Relaxed structures from a DFT study of a free-standing (-111) film of 5 cation layers cut from monoclinic (P21/c) Hf0.5Zr0.5O2; Hf and Zr in alternate planes, 1×2 cell, bare

They can include metastable forms, forms that only their symmetry keeps from distorting, and reference structures, such as a clean host or a free molecule. Many lattices were held, and may come from another functional. Learned potentials proposed many of the starting structures, and made any amorphous part.

A film (20 Hf, 80 O and 20 Zr atoms), relaxed in r2SCAN+rVV10:
120
Lattice="6.7262 0 0 6.4775 13.0731 0 0 0 29.1" pbc="T T F"
O 8.497 4.356 7.008
O 11.735 10.893 7.008
O 5.553 3.507 7.453
O 8.791 10.044 7.453
O 0.266 0.177 7.558
O 3.505 6.713 7.558
O 3.398 2.316 7.868
Zr 3.531 4.451 7.872
O 6.637 8.853 7.868
Zr 6.769 10.987 7.872
Hf 5.387 1.561 8.171
O 7.273 6.495 8.206
Hf 8.625 8.097 8.171
O 10.511 13.032 8.206
Zr 2.074 0.854 8.435
Zr 5.313 7.39 8.435
Hf 7.135 4.446 8.456
Hf 10.374 10.982 8.456
O 7.335 2.306 8.95
O 10.574 8.843 8.95
O 5.159 5.404 9.151
O 8.397 11.941 9.151
O 2.354 4.519 9.497
O 5.593 11.056 9.497
O 5.121 1.869 10.125
O 8.36 8.406 10.125
O 2.367 1.14 10.515
O 5.606 7.676 10.515
O 6.883 4.25 10.732
O 10.122 10.787 10.732
Zr 7.104 2.065 11.058
Zr 10.342 8.602 11.058
O 0.191 0.007 11.156
O 3.429 6.543 11.156
Hf 5.375 5.624 11.282
Hf 8.614 12.161 11.282
Zr 8.845 4.995 11.479
Zr 12.083 11.531 11.479
O 4.086 4.075 11.622
O 7.325 10.611 11.622
Hf 3.854 2.056 11.754
Hf 7.093 8.593 11.754
O 7.327 6.414 12.048
O 10.565 12.951 12.048
O 1.899 2.959 12.273
O 5.138 9.496 12.273
O 5.785 2.152 12.623
O 9.024 8.689 12.623
O 5.145 6.069 13.293
O 8.384 12.605 13.293
O 9.088 5.261 13.689
O 12.326 11.798 13.689
O 3.616 1.848 13.888
O 6.855 8.384 13.888
Zr 7.092 6.176 14.207
Zr 10.33 12.713 14.207
O 6.913 4.131 14.308
O 10.152 10.668 14.308
Hf 2.125 3.256 14.46
Hf 5.364 9.792 14.46
Zr 5.602 2.584 14.628
Zr 8.841 9.12 14.628
O 7.56 1.688 14.755
O 10.799 8.225 14.755
Hf 3.866 6.197 14.882
Hf 7.105 12.734 14.882
O 4.089 4.005 15.199
O 7.327 10.542 15.199
O 5.379 0.576 15.418
O 8.617 7.113 15.418
O 5.79 6.277 15.781
O 9.029 12.814 15.781
O 1.918 3.638 16.463
O 5.157 10.174 16.463
O 5.842 2.878 16.835
O 9.081 9.414 16.835
O 3.615 5.97 17.034
O 6.854 12.507 17.034
Zr 3.867 3.779 17.337
Zr 7.105 10.316 17.337
O 3.665 1.746 17.452
O 6.903 8.282 17.452
Hf 5.609 0.841 17.602
Hf 8.848 7.378 17.602
Zr 2.344 0.22 17.802
Zr 5.583 6.757 17.802
O 7.552 5.808 17.892
O 10.79 12.344 17.892
Hf 7.351 3.767 18.044
Hf 10.59 10.303 18.044
O 0.817 1.596 18.356
O 4.056 8.133 18.356
O 5.373 4.693 18.591
O 8.612 11.23 18.591
O 2.577 3.956 18.968
O 5.816 10.493 18.968
O 5.347 1.241 19.589
O 8.586 7.778 19.589
O 2.573 0.419 19.939
O 5.812 6.955 19.939
O 7.102 3.531 20.15
O 10.341 10.068 20.15
Hf 5.646 4.968 20.639
Hf 8.885 11.505 20.639
Zr 7.279 1.372 20.683
Zr 10.518 7.909 20.683
Zr 2.341 4.256 20.944
O 3.727 5.837 20.95
Zr 5.579 10.792 20.944
O 6.966 12.374 20.95
O 4.349 3.457 21.149
O 7.587 9.994 21.149
Hf 4.153 1.349 21.181
Hf 7.392 7.885 21.181
O 7.402 5.677 21.55
O 10.641 12.213 21.55
O 2.192 2.302 21.662
O 5.431 8.839 21.662
O 5.916 1.437 22.092
O 9.154 7.973 22.092
